Relaxed structures from a DFT study of S on O's site in HfO2 (P21/c)

They can include metastable forms and reference structures, such as a clean host or a free molecule. Learned potentials proposed many of the starting structures, and made any amorphous part.

A periodic cell (Hf48O95S), relaxed in HSE06:
144
Lattice="-4.2489 10.3633 -5.2169 4.2489 10.3633 5.2169 11.0918 -5.1816 -5.2374" pbc="T T T"
Hf 7.763 5.437 -8.981
O 6.153 6.513 -7.939
O 6.664 3.857 -7.75
O 6.648 9.037 -7.714
O 8.435 0.88 -7.045
O 3.375 6.01 -7.027
O 8.45 5.995 -7.021
O 8.472 11.237 -7.015
Hf 5.106 4.954 -6.757
Hf 5.088 10.151 -6.739
Hf 7.287 2.402 -6.326
Hf 2.234 7.495 -6.302
Hf 7.313 7.548 -6.333
O 9.034 3.445 -6.069
O -1.003 8.404 -6.119
O 9.038 8.624 -6.07
O 9.019 -1.711 -6.042
O 3.915 3.44 -6.015
O 3.94 8.61 -6.043
O 10.837 1.292 -5.353
O 10.843 6.439 -5.358
O 10.865 11.627 -5.361
O 10.759 -3.863 -5.322
O 5.735 1.263 -5.341
O 0.665 6.389 -5.313
O 5.745 6.43 -5.337
O 0.667 11.592 -5.318
O 5.74 11.622 -5.336
O 6.221 3.922 -5.12
O 1.192 9.077 -5.106
O 6.231 9.11 -5.112
O 8.046 1.74 -4.432
O 2.962 6.885 -4.408
O 8.042 6.914 -4.424
O 2.947 12.096 -4.405
O 8.046 12.098 -4.424
Hf 9.77 2.819 -4.159
Hf -0.454 7.97 -4.151
Hf 9.766 7.986 -4.16
O -2.35 12.349 -4.188
Hf 9.773 13.185 -4.165
Hf 9.732 -2.38 -4.11
Hf 4.647 2.79 -4.131
Hf 4.672 7.985 -4.14
Hf -0.502 13.177 -4.115
Hf 4.663 13.164 -4.137
Hf 6.894 0.223 -3.73
Hf 11.981 0.254 -3.682
Hf 1.76 5.394 -3.69
Hf 6.873 5.397 -3.71
Hf 11.993 5.4 -3.711
Hf 1.773 10.585 -3.684
Hf 6.881 10.582 -3.705
Hf 11.96 10.587 -3.731
Hf 6.871 15.749 -3.707
O -1.597 9.545 -3.49
O 8.605 -0.831 -3.43
O 3.472 4.301 -3.408
O 8.595 4.324 -3.44
O 3.497 9.5 -3.43
O 8.601 9.503 -3.437
O 3.49 14.678 -3.432
O 8.593 14.675 -3.427
O 5.309 1.296 -2.715
O 10.413 1.356 -2.726
O 0.184 6.534 -2.722
O 5.305 6.503 -2.725
O 10.419 6.524 -2.74
O 0.181 11.7 -2.726
O 5.311 11.692 -2.725
O 10.399 11.708 -2.744
O 5.303 16.849 -2.724
O 5.894 -1.412 -2.546
O 5.782 3.826 -2.51
O 0.626 3.917 -2.489
O 10.903 3.859 -2.518
O 0.68 9.035 -2.511
O 5.797 9.017 -2.506
O 10.904 9.033 -2.526
O 0.663 14.192 -2.512
O 5.794 14.192 -2.497
O 7.598 0.85 -1.8
O 2.491 6.044 -1.793
O 7.61 6.037 -1.813
O 12.734 6.053 -1.817
O 2.496 11.223 -1.803
O 7.606 11.217 -1.794
O 2.467 16.337 -1.788
Hf 4.455 -0.324 -1.506
Hf -0.957 5.029 -1.526
Hf 4.216 4.96 -1.529
Hf 9.337 4.969 -1.543
Hf 4.225 10.143 -1.537
Hf 9.336 10.148 -1.539
Hf -0.898 10.154 -1.538
Hf -0.886 15.344 -1.53
Hf 4.222 15.315 -1.529
S 2.237 0.495 -1.262
Hf 6.45 2.379 -1.079
Hf 11.559 2.396 -1.093
Hf 6.443 7.547 -1.095
Hf 1.32 7.574 -1.093
Hf 11.558 7.562 -1.109
Hf 1.318 12.737 -1.093
Hf 6.437 12.731 -1.076
Hf 1.369 17.913 -1.106
Hf 1.172 2.598 -0.998
O 3.01 3.451 -0.807
O 8.17 3.454 -0.821
O 13.274 3.483 -0.835
O 3.054 8.634 -0.82
O 8.166 8.625 -0.822
O 3.055 13.795 -0.826
O 4.869 6.432 -0.12
O 9.984 6.435 -0.131
O 4.872 11.601 -0.121
O 5.336 3.918 0.095
O 10.472 3.929 0.099
O 0.167 4.011 0.149
O 0.24 9.123 0.103
O 5.365 9.094 0.094
O 10.469 9.118 0.08
O 0.239 14.294 0.1
O 5.357 14.262 0.123
O 0.23 19.469 0.097
O 2.032 6.947 0.82
O 7.174 6.907 0.812
O 12.257 6.932 0.815
O 2.048 12.106 0.804
O 2.051 17.303 0.822
O 7.167 12.073 0.861
Hf 3.778 7.972 1.078
Hf 8.908 7.973 1.065
Hf 3.768 13.177 1.08
Hf 6.004 5.377 1.514
Hf 6.002 10.526 1.487
O 2.654 4.416 1.775
O 2.628 9.524 1.787
O 7.788 9.522 1.797
O 2.597 14.707 1.786
O 4.452 6.495 2.49
O 4.433 11.747 2.473
O 4.884 8.954 2.661
Hf 3.394 10.174 3.682
